Relaxed structures: Pnma SrHfO3(001) on F-43m AgI(110)

2 cells of SrHfO3(001) on 3 of AgI(110), with [010] along [1-1-2]; the film is strained by −2.1% and −2.4% in the plane and +1.7% along its normal. The learned potential PET-MAD placed the film on the substrate, for up to three pairs of terminations. DFT then relaxed up to 6 Å on each side of the interface, with the rest of the substrate held and the rest of the film rigid, and the same atoms of each slab alone.

The interface (24 Ag, 28 Hf, 24 I, 84 O and 28 Sr atoms), relaxed in r2SCAN+rVV10:
188
Lattice="4.6049 6.5123 0 -9.2098 6.5123 0 0 0 51.2" pbc="T T F"
I -0.395 1.716 6.768
I -5 8.228 6.768
I -0.395 8.228 6.768
Ag -2.736 2.559 8.098
Ag -7.34 9.072 8.098
Ag -2.736 9.072 8.098
Ag -8.937 6.713 8.994
Ag -4.332 6.713 8.994
Ag 0.273 6.713 8.994
I -6.726 5.031 9.275
I -2.121 5.031 9.275
I 2.484 5.031 9.275
I 0 1.628 11.474
Ag -2.302 3.256 11.474
Ag 2.302 3.256 11.474
I -4.605 8.14 11.474
I 0 8.14 11.474
Ag -2.302 9.768 11.474
Ag 0 0 13.776
I -6.907 4.884 13.776
I -2.302 4.884 13.776
I 2.302 4.884 13.776
Ag -4.605 6.512 13.776
Ag 0 6.512 13.776
I 0 1.628 16.078
Ag -2.302 3.256 16.078
Ag 2.302 3.256 16.078
I -4.605 8.14 16.078
I 0 8.14 16.078
Ag -2.302 9.768 16.078
Ag 0 0 18.381
I -6.907 4.884 18.381
I -2.302 4.884 18.381
I 2.302 4.884 18.381
Ag -4.605 6.512 18.381
Ag 0 6.512 18.381
Ag -1.842 9.144 20.093
I -4.514 8.349 20.452
Ag 2.225 3.252 20.66
I 0.62 8.031 20.665
I 0.044 1.577 20.945
Ag -2.038 3.667 21.014
I -6.196 4.474 22.302
Ag -5.396 7.251 22.756
I -2.421 5.714 22.901
Ag -8.295 6.159 22.869
Ag 0.324 6.4 22.901
I 2.929 4.697 23.025
O 1.149 6.766 24.931
O -5.628 6.944 24.894
O -0.915 3.514 25.035
O -3.374 9.931 25.049
O -8.469 6.348 25.311
O -3.853 3.093 25.467
Sr -1.323 1.232 25.569
Sr -5.891 4.546 25.625
Hf -2.367 4.43 25.912
Sr 1.039 4.543 25.904
Sr -3.558 7.726 25.892
Hf -4.679 11.004 25.934
Hf -7.062 7.717 26.015
Hf -0.077 7.826 26.036
O -1.461 6.299 26.16
O -6.133 9.538 26.176
O 0.591 2.009 27.184
O -3.973 5.357 27.151
O 3.186 5.743 27.151
O -1.435 8.987 27.167
O -6.405 6.887 27.625
O -1.787 3.742 27.683
O 0.859 7.447 27.684
O -3.793 10.716 27.681
O 0.822 4.656 28.388
O -3.838 7.947 28.373
Hf -0.245 2.955 28.817
Sr -1.299 6.143 28.838
Hf -4.818 6.204 28.811
Hf 2.088 6.209 28.822
Hf -2.549 9.484 28.817
Sr -3.812 3.076 28.883
Sr -8.436 6.312 28.895
Sr -5.908 9.423 28.852
O -1.331 1.292 29.293
O -5.929 4.547 29.274
O 1.22 2.31 30.132
O 3.169 5.061 30.133
O -3.379 5.564 30.124
O -1.453 8.316 30.13
O -1.074 3.925 30.475
O 0.87 6.686 30.47
O -5.679 7.181 30.475
O -3.735 9.942 30.47
O -3.624 2.912 31.323
O -8.229 6.169 31.323
Sr -1.49 1.403 31.779
Sr 1.002 4.525 31.753
Hf -2.547 4.593 31.765
Sr -6.095 4.66 31.779
Hf -7.151 7.849 31.765
Sr -3.602 7.782 31.753
Hf -0.244 7.848 31.765
Hf -4.849 11.105 31.765
O -1.466 6.269 32.206
O -6.071 9.525 32.206
O 0.587 2.002 33.058
O -4.018 5.258 33.058
O 3.25 5.755 33.065
O -1.355 9.011 33.065
O -1.714 3.632 33.401
O -6.319 6.888 33.401
O 0.945 7.381 33.396
O -3.66 10.637 33.396
O 0.837 4.64 34.253
O -3.768 7.896 34.253
Sr -3.792 3.03 34.68
Hf -0.244 2.964 34.695
Hf -4.849 6.22 34.695
Sr -1.3 6.154 34.707
Hf 2.058 6.22 34.695
Sr -8.397 6.286 34.68
Sr -5.904 9.41 34.707
Hf -2.547 9.476 34.695
O -1.324 1.286 35.135
O -5.929 4.542 35.135
O 1.227 2.297 35.986
O 3.173 5.061 35.991
O -3.378 5.553 35.986
O -1.432 8.317 35.991
O -1.074 3.925 36.332
O 0.87 6.686 36.327
O -5.679 7.181 36.332
O -3.735 9.942 36.327
O -3.624 2.912 37.181
O -8.229 6.169 37.181
Sr -1.49 1.403 37.636
Sr 1.002 4.525 37.611
Hf -2.547 4.593 37.623
Sr -6.095 4.66 37.636
Hf -7.151 7.849 37.623
Sr -3.602 7.782 37.611
Hf -0.244 7.848 37.623
Hf -4.849 11.105 37.623
O -1.466 6.269 38.063
O -6.071 9.525 38.063
O 0.587 2.002 38.915
O -4.018 5.258 38.915
O 3.25 5.755 38.922
O -1.355 9.011 38.922
O -1.714 3.632 39.258
O -6.319 6.888 39.258
O 0.945 7.381 39.253
O -3.66 10.637 39.253
O 0.846 4.635 40.142
O -3.759 7.891 40.142
Sr -1.286 6.146 40.518
Sr -5.891 9.402 40.518
Sr -3.782 3.022 40.57
Hf -0.273 2.976 40.575
Hf -4.877 6.232 40.575
Hf 2.038 6.244 40.577
Sr -8.386 6.278 40.57
Hf -2.567 9.5 40.577
O -1.258 1.239 41.005
O -5.863 4.495 41.005
O 1.289 2.218 41.738
O 3.269 5.024 41.743
O -3.316 5.474 41.738
O -1.336 8.28 41.743
O -1.153 3.843 42.2
O 0.925 6.79 42.196
O -5.758 7.099 42.2
O -3.68 10.046 42.196
Sr -1.506 1.421 43.511
O -3.551 2.863 43.495
Sr -6.111 4.677 43.511
Hf -2.698 4.771 43.461
O -8.156 6.119 43.495
Hf -0.462 7.937 43.464
Hf -7.303 8.027 43.461
Hf -5.067 11.193 43.464
Sr 0.812 4.665 43.638
Sr -3.793 7.921 43.638
O -1.198 6.083 43.977
O -5.803 9.34 43.977
O 0.485 2.397 44.42
O -4.12 5.653 44.42
O 2.84 5.73 44.422
O -1.765 8.986 44.422

The strained slab of Pnma SrHfO3(001) alone (28 Hf, 84 O and 28 Sr atoms), relaxed in r2SCAN+rVV10:
140
Lattice="4.6049 6.5123 0 -9.2098 6.5123 0 0 0 33.6" pbc="T T F"
O -0.981 3.529 7.076
O 1.269 6.71 7.075
O -5.585 6.785 7.076
O -3.336 9.965 7.075
O -3.9 3.094 7.514
O -8.504 6.35 7.515
Sr -1.297 1.254 7.844
Sr -5.902 4.51 7.842
Hf -2.4 4.403 8.039
Sr 1.02 4.499 7.981
O -1.529 6.302 8.015
Hf -7.004 7.66 8.039
Sr -3.584 7.755 7.981
Hf -0.028 7.756 8.038
O -6.135 9.559 8.012
Hf -4.634 11.012 8.037
O 0.673 2.067 9.305
O -3.932 5.323 9.305
O 3.199 5.636 9.306
O -1.406 8.893 9.306
O -1.78 3.679 9.749
O -6.384 6.937 9.749
O 0.863 7.414 9.747
O -3.744 10.668 9.747
O 0.761 4.682 10.477
O -3.842 7.938 10.477
Hf -0.22 2.945 10.927
Hf -4.825 6.201 10.927
Sr -1.314 6.151 10.929
Hf 2.072 6.188 10.927
Sr -5.919 9.407 10.929
Hf -2.533 9.444 10.927
Sr -3.815 3.034 10.977
Sr -8.419 6.29 10.977
O -1.329 1.276 11.358
O -5.935 4.533 11.358
O 1.228 2.309 12.239
O 3.149 5.035 12.243
O -3.377 5.565 12.239
O -1.455 8.292 12.243
O -1.075 3.912 12.581
O 0.869 6.673 12.575
O -5.68 7.168 12.581
O -3.736 9.929 12.575
O -3.625 2.899 13.429
O -8.23 6.155 13.429
Sr -1.492 1.39 13.885
Sr 1.001 4.512 13.859
Sr -6.097 4.646 13.885
Hf -2.548 4.58 13.871
Hf -7.153 7.836 13.871
Sr -3.604 7.768 13.859
Hf -0.245 7.835 13.871
Hf -4.85 11.091 13.871
O -1.467 6.255 14.311
O -6.072 9.512 14.311
O 0.585 1.989 15.163
O -4.019 5.245 15.163
O 3.248 5.741 15.17
O -1.357 8.997 15.17
O -1.715 3.619 15.506
O -6.32 6.875 15.506
O 0.944 7.368 15.502
O -3.661 10.624 15.502
O 0.835 4.627 16.359
O -3.77 7.883 16.359
Sr -3.793 3.017 16.786
Hf -0.245 2.951 16.8
Sr -1.301 6.141 16.812
Hf -4.85 6.207 16.8
Hf 2.057 6.207 16.8
Sr -8.398 6.273 16.786
Sr -5.906 9.397 16.812
Hf -2.548 9.463 16.8
O -1.325 1.273 17.241
O -5.93 4.529 17.241
O 1.226 2.284 18.091
O 3.172 5.048 18.096
O -3.379 5.54 18.091
O -1.433 8.304 18.096
O -1.075 3.912 18.438
O 0.869 6.673 18.433
O -5.68 7.168 18.438
O -3.736 9.929 18.433
O -3.625 2.899 19.286
O -8.23 6.155 19.286
Sr -1.492 1.39 19.742
Sr 1.001 4.512 19.716
Sr -6.097 4.646 19.742
Hf -2.548 4.58 19.728
Hf -7.153 7.836 19.728
Sr -3.604 7.768 19.716
Hf -0.245 7.835 19.728
Hf -4.85 11.091 19.728
O -1.467 6.255 20.168
O -6.072 9.512 20.168
O 0.585 1.989 21.021
O -4.019 5.245 21.021
O 3.248 5.741 21.027
O -1.357 8.997 21.027
O -1.715 3.619 21.363
O -6.32 6.875 21.363
O 0.944 7.368 21.359
O -3.661 10.624 21.359
O 0.845 4.622 22.248
O -3.76 7.878 22.248
Sr -1.287 6.133 22.623
Sr -5.892 9.389 22.623
Sr -3.783 3.008 22.676
Hf -0.274 2.962 22.68
Hf -4.879 6.219 22.68
Hf 2.037 6.231 22.682
Sr -8.388 6.264 22.676
Hf -2.568 9.487 22.682
O -1.26 1.226 23.11
O -5.864 4.482 23.11
O 1.288 2.205 23.843
O 3.267 5.011 23.849
O -3.317 5.461 23.843
O -1.338 8.267 23.849
O -1.154 3.83 24.305
O 0.923 6.777 24.301
O -5.759 7.086 24.305
O -3.681 10.033 24.301
Sr -1.508 1.408 25.616
O -3.552 2.85 25.601
Sr -6.113 4.664 25.616
Hf -2.7 4.758 25.566
O -8.157 6.106 25.601
Hf -0.463 7.924 25.569
Hf -7.305 8.014 25.566
Hf -5.068 11.18 25.569
Sr 0.81 4.651 25.743
Sr -3.794 7.907 25.743
O -1.199 6.07 26.083
O -5.804 9.326 26.083
O 0.484 2.384 26.526
O -4.121 5.64 26.526
O 2.838 5.716 26.527
O -1.767 8.973 26.527

The interface (24 Ag, 28 Hf, 24 I, 84 O and 28 Sr atoms), relaxed in r2SCAN+rVV10:
188
Lattice="4.6049 6.5123 0 -9.2098 6.5123 0 0 0 51.2" pbc="T T F"
I -0.395 1.716 6.649
I -5 8.228 6.649
I -0.395 8.228 6.649
Ag -2.736 2.559 7.979
Ag -7.34 9.072 7.979
Ag -2.736 9.072 7.979
Ag -8.937 6.713 8.875
Ag -4.332 6.713 8.875
Ag 0.273 6.713 8.875
I -6.726 5.031 9.156
I -2.121 5.031 9.156
I 2.484 5.031 9.156
I 0 1.628 11.355
Ag -2.302 3.256 11.355
Ag 2.302 3.256 11.355
I -4.605 8.14 11.355
I 0 8.14 11.355
Ag -2.302 9.768 11.355
Ag 0 0 13.657
I -6.907 4.884 13.657
I -2.302 4.884 13.657
I 2.302 4.884 13.657
Ag -4.605 6.512 13.657
Ag 0 6.512 13.657
I 0 1.628 15.96
Ag -2.302 3.256 15.96
Ag 2.302 3.256 15.96
I -4.605 8.14 15.96
I 0 8.14 15.96
Ag -2.302 9.768 15.96
Ag 0 0 18.262
I -6.907 4.884 18.262
I -2.302 4.884 18.262
I 2.302 4.884 18.262
Ag -4.605 6.512 18.262
Ag 0 6.512 18.262
I -0.008 8.457 20.267
Ag -2.582 9.61 20.404
Ag 2.09 3.263 20.558
I -4.861 8.045 20.635
I -0.023 1.429 20.726
Ag -2.104 3.322 20.676
I 1.695 5.306 22.43
Ag -4.815 6.336 22.749
Ag -4.746 12.439 22.67
Ag 0.072 7.627 22.88
I -2.275 4.902 23.016
I -2.334 10.846 22.998
O -0.393 8.588 24.77
O -4.505 6.501 24.945
O -5.053 12.085 24.903
O 0.208 3.121 24.963
O -4.786 9.253 25.449
O 0.038 5.862 25.596
Sr 2.174 4.352 25.685
Sr -2.455 7.616 25.725
Sr -4.678 4.292 25.836
Hf -1.085 4.214 25.863
Hf -3.774 10.948 25.886
Sr -0.108 1.089 26.042
Hf -5.749 7.565 26.032
Hf 0.87 7.626 25.978
O -2.462 2.696 26.127
O -7.113 6.055 26.185
O -2.457 5.489 27.1
O -7.046 8.785 27.162
O -2.487 9.787 27.2
O 2.148 6.585 27.311
O -0.23 8.065 27.501
O -4.788 11.32 27.53
O -0.282 3.797 27.669
O -4.81 7.156 27.679
O -4.787 4.375 28.368
O -0.103 1.067 28.495
Sr -2.343 2.643 28.814
Hf 1.044 2.713 28.838
Sr -6.982 5.924 28.834
Hf -3.543 5.935 28.803
Sr -0.171 5.956 28.839
Hf -1.28 9.228 28.833
Hf 3.343 5.948 28.862
Sr -4.756 9.261 28.891
O 2.153 4.357 29.288
O -2.438 7.602 29.256
O -2.432 4.811 30.097
O -7.022 8.089 30.116
O 0.173 8.608 30.185
O -4.43 11.839 30.213
O -0.154 3.168 30.475
O -4.759 6.424 30.475
O 2.496 6.928 30.47
O -2.109 10.184 30.47
O -0.049 5.91 31.323
O -4.654 9.166 31.323
Sr -0.028 1.011 31.753
Sr -4.633 4.267 31.753
Hf -1.274 4.334 31.765
Sr 2.085 4.402 31.779
Hf -5.879 7.59 31.765
Hf 1.028 7.59 31.765
Sr -2.52 7.658 31.779
Hf -3.576 10.847 31.765
O -2.494 2.757 32.206
O -7.099 6.013 32.206
O -2.392 5.5 33.058
O -0.438 8.251 33.065
O -6.997 8.756 33.058
O -5.043 11.507 33.065
O -0.091 3.869 33.401
O 1.865 6.625 33.396
O -4.696 7.125 33.401
O -2.74 9.882 33.396
O -0.191 1.129 34.253
O -4.796 4.385 34.253
Sr -2.331 2.638 34.707
Hf 1.029 2.706 34.695
Sr -6.936 5.894 34.707
Hf -3.576 5.962 34.695
Sr -0.217 6.029 34.68
Hf 3.331 5.963 34.695
Hf -1.274 9.219 34.695
Sr -4.821 9.286 34.68
O 2.251 4.284 35.135
O -2.354 7.54 35.135
O -2.457 4.798 35.986
O -7.062 8.054 35.986
O 0.191 8.554 35.991
O -4.414 11.81 35.991
O -0.154 3.168 36.333
O -4.759 6.424 36.333
O 2.496 6.928 36.327
O -2.109 10.184 36.327
O -0.049 5.91 37.181
O -4.654 9.166 37.181
Sr -0.028 1.011 37.611
Sr -4.633 4.267 37.611
Hf -1.274 4.334 37.623
Sr 2.085 4.402 37.636
Hf -5.879 7.59 37.623
Hf 1.028 7.59 37.623
Sr -2.52 7.658 37.636
Hf -3.576 10.847 37.623
O -2.494 2.757 38.063
O -7.099 6.013 38.063
O -2.392 5.5 38.915
O -0.438 8.251 38.922
O -6.997 8.756 38.915
O -5.043 11.507 38.922
O -0.091 3.869 39.258
O 1.865 6.625 39.253
O -4.696 7.125 39.258
O -2.74 9.882 39.253
O -0.108 1.073 40.112
O -4.713 4.329 40.112
Sr -2.412 2.654 40.528
Sr -7.017 5.91 40.528
Hf 0.991 2.729 40.571
Hf -3.614 5.985 40.571
Sr -0.182 6.016 40.593
Hf 3.35 5.951 40.56
Hf -1.255 9.208 40.56
Sr -4.787 9.272 40.593
O 2.211 4.314 40.979
O -2.394 7.57 40.979
O -2.319 4.81 41.716
O -6.924 8.066 41.716
O 2.333 7.119 41.908
O -2.271 10.375 41.908
O -0.002 8.584 42.081
O -4.606 11.84 42.081
O -0.109 3.182 42.261
O -4.714 6.438 42.261
Hf -1.478 4.412 43.441
O -0.075 5.925 43.358
Hf -6.083 7.669 43.441
O -4.68 9.181 43.358
Sr 2.171 4.321 43.479
Hf 1.297 7.464 43.51
Sr -2.434 7.577 43.479
Hf -3.308 10.72 43.51
Sr -0.09 1.014 43.629
Sr -4.695 4.271 43.629
O -2.482 2.729 43.964
O -7.087 5.985 43.964
O -2.748 5.475 44.452
O 2.562 6.417 44.543
O -7.352 8.732 44.452
O -2.043 9.673 44.543

The strained slab of Pnma SrHfO3(001) alone (28 Hf, 84 O and 28 Sr atoms), relaxed in r2SCAN+rVV10:
140
Lattice="4.6049 6.5123 0 -9.2098 6.5123 0 0 0 33.6" pbc="T T F"
O 0.196 3.198 7.023
O -4.409 6.454 7.023
O -0.487 8.755 6.972
O -5.091 12.011 6.972
O -0.071 5.943 7.528
O -4.676 9.199 7.528
Sr 2.15 4.386 7.86
Sr -2.455 7.642 7.86
Sr -0.114 1.093 8.016
Sr -4.719 4.35 8.016
Hf -1.069 4.252 8.034
Hf -5.674 7.508 8.034
Hf 0.778 7.705 7.989
Hf -3.827 10.962 7.989
O -2.45 2.724 8.134
O -7.055 5.98 8.134
O -2.432 5.475 9.224
O -7.037 8.731 9.224
O 2.08 6.572 9.389
O -2.525 9.828 9.389
O -0.22 8.065 9.615
O -4.825 11.321 9.615
O -0.208 3.856 9.747
O -4.813 7.112 9.747
O -0.155 1.101 10.507
O -4.76 4.358 10.507
Sr -2.367 2.643 10.897
Hf 1.065 2.682 10.917
Sr -6.971 5.899 10.897
Hf -3.54 5.938 10.917
Hf 3.322 5.967 10.934
Hf -1.283 9.223 10.934
Sr -0.144 5.991 10.958
Sr -4.749 9.247 10.958
O 2.173 4.335 11.363
O -2.431 7.591 11.363
O -2.429 4.802 12.196
O -7.034 8.058 12.196
O 0.18 8.6 12.287
O -4.425 11.856 12.287
O -0.153 3.165 12.566
O -4.757 6.422 12.566
O 2.497 6.925 12.56
O -2.107 10.181 12.56
O -0.047 5.907 13.414
O -4.652 9.163 13.414
Sr -0.026 1.008 13.844
Sr -4.631 4.264 13.844
Hf -1.273 4.332 13.856
Sr 2.086 4.399 13.87
Hf -5.878 7.588 13.856
Hf 1.03 7.588 13.856
Sr -2.519 7.655 13.87
Hf -3.575 10.844 13.856
O -2.493 2.754 14.296
O -7.097 6.01 14.296
O -2.39 5.497 15.148
O -6.995 8.753 15.148
O -0.436 8.248 15.155
O -5.041 11.504 15.155
O -0.09 3.866 15.491
O 1.867 6.623 15.486
O -4.694 7.123 15.491
O -2.738 9.879 15.486
O -0.19 1.126 16.344
O -4.795 4.382 16.344
Sr -2.329 2.635 16.797
Hf 1.03 2.703 16.785
Sr -6.934 5.892 16.797
Hf -3.575 5.96 16.785
Sr -0.215 6.027 16.771
Hf 3.333 5.96 16.785
Hf -1.272 9.216 16.785
Sr -4.82 9.283 16.771
O 2.253 4.281 17.226
O -2.352 7.537 17.226
O -2.455 4.795 18.076
O -7.06 8.051 18.076
O 0.193 8.551 18.081
O -4.412 11.807 18.081
O -0.153 3.165 18.423
O -4.757 6.422 18.423
O 2.497 6.925 18.418
O -2.107 10.181 18.418
O -0.047 5.907 19.271
O -4.652 9.163 19.271
Sr -0.026 1.008 19.701
Sr -4.631 4.264 19.701
Hf -1.273 4.332 19.713
Sr 2.086 4.399 19.727
Hf -5.878 7.588 19.713
Hf 1.03 7.588 19.713
Sr -2.519 7.655 19.727
Hf -3.575 10.844 19.713
O -2.493 2.754 20.153
O -7.097 6.01 20.153
O -2.39 5.497 21.006
O -0.436 8.248 21.012
O -6.995 8.753 21.006
O -5.041 11.504 21.012
O -0.09 3.866 21.349
O 1.867 6.623 21.344
O -4.694 7.123 21.349
O -2.738 9.879 21.344
O -0.106 1.07 22.203
O -4.711 4.326 22.203
Sr -2.41 2.651 22.619
Sr -7.015 5.907 22.619
Hf 0.993 2.726 22.662
Hf 3.352 5.949 22.65
Hf -3.612 5.982 22.662
Sr -0.18 6.013 22.683
Hf -1.253 9.205 22.65
Sr -4.785 9.269 22.683
O 2.212 4.311 23.069
O -2.393 7.567 23.069
O -2.318 4.807 23.806
O -6.922 8.063 23.806
O 2.335 7.116 23.998
O -2.27 10.372 23.998
O 0 8.581 24.172
O -4.605 11.837 24.172
O -0.107 3.179 24.351
O -4.712 6.435 24.351
O -0.074 5.922 25.448
O -4.678 9.178 25.448
Hf -1.476 4.41 25.531
Hf -6.081 7.666 25.531
Sr 2.173 4.318 25.569
Hf 1.298 7.461 25.6
Sr -2.432 7.574 25.569
Hf -3.307 10.717 25.6
Sr -0.088 1.012 25.719
Sr -4.693 4.268 25.719
O -2.48 2.727 26.055
O -7.085 5.983 26.055
O -2.746 5.473 26.543
O -7.351 8.729 26.543
O 2.563 6.414 26.633
O -2.042 9.67 26.633
